Relaxed structures: Fm-3m CaS(100) on P21/m Bi2In4S9(100)

4 cells of CaS(100) on 1 of Bi2In4S9(100), with [011] along [010]; the film is strained by +1.0% and −2.4% in the plane and +0.5% along its normal. The learned potential PET-MAD placed the film on the substrate, for up to three pairs of terminations. DFT then relaxed up to 6 Å on each side of the interface, with the rest of the substrate held and the rest of the film rigid, and the same atoms of each slab alone.

The interface (8 Bi, 28 Ca, 16 In and 64 S atoms), relaxed in r2SCAN+rVV10:
116
Lattice="3.9248 0 0 0 16.2439 0 0 0 57.6" pbc="T T F"
S 2.929 5.551 6.827
S 0.951 9.262 7.166
In 2.913 7.963 7.802
In 0.965 4.949 8.239
S 0.971 2.602 8.944
S 0.975 6.978 9.676
In 2.934 2.28 10.577
S 2.94 15.948 10.554
S 2.946 4.433 11.912
In 0.986 6.021 11.993
Bi 0.983 10.197 12.111
S 2.943 11.99 12.445
Bi 0.981 15.536 12.365
S 2.945 7.961 12.496
S 0.981 1.847 12.581
S 2.944 16.067 14.546
S 0.981 5.819 14.623
Bi 2.944 2.405 14.73
S 0.981 9.945 14.679
Bi 2.944 7.592 15.068
In 2.944 11.81 15.12
S 0.981 13.413 15.227
S 0.981 1.923 16.541
In 0.981 15.569 16.513
S 2.944 11.232 17.636
S 2.944 4.731 17.719
S 0.981 7.913 17.69
S 2.944 15.403 18.154
In 0.981 3.848 18.947
In 0.981 10.101 19.028
In 2.944 6.976 19.19
In 2.944 13.229 19.271
S 0.981 1.673 20.063
S 2.944 9.163 20.527
S 0.981 12.346 20.499
S 0.981 5.844 20.581
In 2.944 1.508 21.705
S 2.944 15.154 21.677
S 2.944 3.663 22.991
In 0.981 5.267 23.098
Bi 0.981 9.485 23.149
S 2.944 7.131 23.538
Bi 0.981 14.671 23.487
S 2.944 11.258 23.595
S 0.981 1.01 23.671
S 0.977 9.077 25.699
S 2.954 15.242 25.653
Bi 2.972 1.567 25.847
S 0.983 5.081 25.762
Bi 2.937 6.895 26.108
In 2.857 11.016 26.221
S 0.929 12.622 26.401
In 1.117 14.854 27.633
S 1.014 1.188 27.667
S 3.042 9.965 28.453
S 3.096 14.491 29.259
In 3.309 12.066 29.604
S 0.093 7.668 30.876
In 2.028 9.134 31.103
S 1.309 11.637 31.127
S 2.334 9.498 33.691
S 2.343 1.381 33.77
Ca 0.366 3.378 33.846
S 2.31 5.373 33.8
Ca 0.334 7.324 33.751
Ca 0.4 11.672 33.846
S 2.381 13.64 33.856
Ca 0.396 15.634 33.856
Ca 2.342 1.383 36.624
S 0.374 3.405 36.646
Ca 2.332 5.428 36.617
S 0.37 7.479 36.603
Ca 2.335 9.482 36.627
S 0.381 11.511 36.624
Ca 2.349 13.583 36.644
S 0.385 15.603 36.656
S 2.342 1.376 39.468
Ca 0.379 3.406 39.468
S 2.342 5.437 39.468
Ca 0.379 7.467 39.468
S 2.342 9.498 39.468
Ca 0.379 11.528 39.468
S 2.342 13.559 39.468
Ca 0.379 15.589 39.468
Ca 2.342 1.376 42.323
S 0.379 3.406 42.323
Ca 2.342 5.437 42.323
S 0.379 7.467 42.323
Ca 2.342 9.498 42.323
S 0.379 11.528 42.323
Ca 2.342 13.559 42.323
S 0.379 15.589 42.323
S 2.342 1.376 45.178
Ca 0.379 3.406 45.178
S 2.342 5.437 45.178
Ca 0.379 7.467 45.178
S 2.342 9.498 45.178
Ca 0.379 11.528 45.178
S 2.342 13.559 45.178
Ca 0.379 15.589 45.178
Ca 2.343 1.375 48.041
S 0.38 3.406 48.006
Ca 2.343 5.436 48.041
S 0.38 7.467 48.006
Ca 2.343 9.497 48.041
S 0.38 11.528 48.006
Ca 2.343 13.558 48.041
S 0.38 15.589 48.006
Ca 0.383 3.404 50.805
Ca 0.383 7.465 50.805
Ca 0.383 11.526 50.805
Ca 0.383 15.587 50.805
S 2.345 1.374 50.887
S 2.345 5.435 50.887
S 2.345 9.496 50.887
S 2.345 13.557 50.887

The strained slab of Fm-3m CaS(100) alone (28 Ca and 28 S atoms), relaxed in r2SCAN+rVV10:
56
Lattice="3.9248 0 0 0 16.2439 0 0 0 30.24" pbc="T T F"
S 2.343 1.383 6.554
Ca 0.381 3.413 6.648
S 2.343 5.444 6.554
Ca 0.381 7.474 6.648
S 2.343 9.505 6.554
Ca 0.381 11.535 6.648
S 2.343 13.566 6.554
Ca 0.381 15.596 6.648
Ca 2.342 1.383 9.41
S 0.38 3.414 9.432
Ca 2.342 5.444 9.41
S 0.38 7.475 9.432
Ca 2.342 9.505 9.41
S 0.38 11.536 9.432
Ca 2.342 13.566 9.41
S 0.38 15.597 9.432
S 2.342 1.385 12.266
Ca 0.38 3.415 12.266
S 2.342 5.446 12.266
Ca 0.38 7.476 12.266
S 2.342 9.507 12.266
Ca 0.38 11.537 12.266
S 2.342 13.568 12.266
Ca 0.38 15.598 12.266
Ca 2.342 1.385 15.121
S 0.38 3.415 15.121
Ca 2.342 5.446 15.121
S 0.38 7.476 15.121
Ca 2.342 9.507 15.121
S 0.38 11.537 15.121
Ca 2.342 13.568 15.121
S 0.38 15.598 15.121
S 2.342 1.385 17.976
Ca 0.38 3.415 17.976
S 2.342 5.446 17.976
Ca 0.38 7.476 17.976
S 2.342 9.507 17.976
Ca 0.38 11.537 17.976
S 2.342 13.568 17.976
Ca 0.38 15.598 17.976
Ca 2.344 1.384 20.838
S 0.38 3.415 20.803
Ca 2.344 5.445 20.838
S 0.38 7.476 20.803
Ca 2.344 9.506 20.838
S 0.38 11.537 20.803
Ca 2.344 13.567 20.838
S 0.38 15.598 20.803
Ca 0.383 3.413 23.603
Ca 0.383 7.473 23.603
Ca 0.383 11.534 23.603
Ca 0.383 15.595 23.603
S 2.345 1.383 23.685
S 2.345 5.444 23.685
S 2.345 9.505 23.685
S 2.345 13.566 23.685
